Relaxed crystal structures

Ni2MnO4 (Imma), relaxed in r2SCAN:
{"group": "Imma", "cell": {"a": 5.839, "b": 5.918, "c": 7.958}, "sites": [["Ni", "4a", 0, 0, 0], ["Ni", "4c", 0.25, 0.25, 0.25], ["Mn", "4e", 0, 0.25, 0.6304], ["O", "8h", 0, 0.0162, 0.2553], ["O", "8i", 0.2267, 0.25, 0.9963]]}

CuMn2Se4 (Fd-3m), relaxed in r2SCAN:
{"group": "Fd-3m", "origin": 2, "cell": {"a": 10.455}, "sites": [["Cu", "8a", 0.125, 0.125, 0.125], ["Mn", "16d", 0.5, 0.5, 0.5], ["Se", "32e", 0.2564, 0.2564, 0.2564]]}

Mn4CSe2 (I4122), relaxed in r2SCAN:
{"group": "I4_122", "cell": {"a": 7.028, "c": 10.358}, "sites": [["Mn", "16g", 0.0175, 0.7201, 0.3701], ["C", "4a", 0, 0, 0], ["Se", "8f", 0.4864, 0.25, 0.125]]}

Mn4Bi2N (I41/amd), relaxed in r2SCAN:
{"group": "I4_1/amd", "origin": 2, "cell": {"a": 7.641, "c": 10.225}, "sites": [["Mn", "16h", 0, 0.0326, 0.2795], ["Bi", "8c", 0, 0, 0], ["N", "4b", 0, 0.25, 0.375]]}

NiMn2O4 (Fd-3m), relaxed in r2SCAN:
{"group": "Fd-3m", "origin": 2, "cell": {"a": 8.355}, "sites": [["Ni", "8a", 0.125, 0.125, 0.125], ["Mn", "16d", 0.5, 0.5, 0.5], ["O", "32e", 0.2597, 0.2597, 0.2597]]}
